Relaxed point defects in CaGdPd6 (Pmma)

Each is one defect in a periodic cell, named by the atoms that it adds and removes. Nearby atoms may have rearranged, and its site needn't be the most stable one. Unless it was free, the lattice is the bulk crystal's, which may come from another functional.

One interstitial H atom (Ca2Gd2HPd12, net moment 14.5 μB), relaxed in r2SCAN with the lattice free:
17
Lattice="0 -4.1105 0.0031 -5.834 -4.1105 0.0031 0 -8.2122 -11.6495" pbc="T T T"
H -1.463 -10.697 -10.862
Ca -4.38 -12.355 -10.212
Pd -1.463 -8.283 -10.204
Pd -2.924 -10.309 -8.733
Pd -0.002 -6.198 -8.736
Pd -4.38 -8.261 -7.3
Gd -1.463 -8.253 -7.306
Pd -2.918 -6.2 -5.857
Pd -0.008 -6.2 -5.857
Gd -4.38 -8.254 -4.389
Pd -1.463 -8.253 -4.415
Pd -5.831 -10.308 -2.965
Pd -2.929 -6.197 -2.969
Pd -4.38 -4.149 -1.505
Ca -1.463 -4.142 -1.511
Pd -5.785 -6.19 -0.073
Pd -2.975 -6.19 -0.073
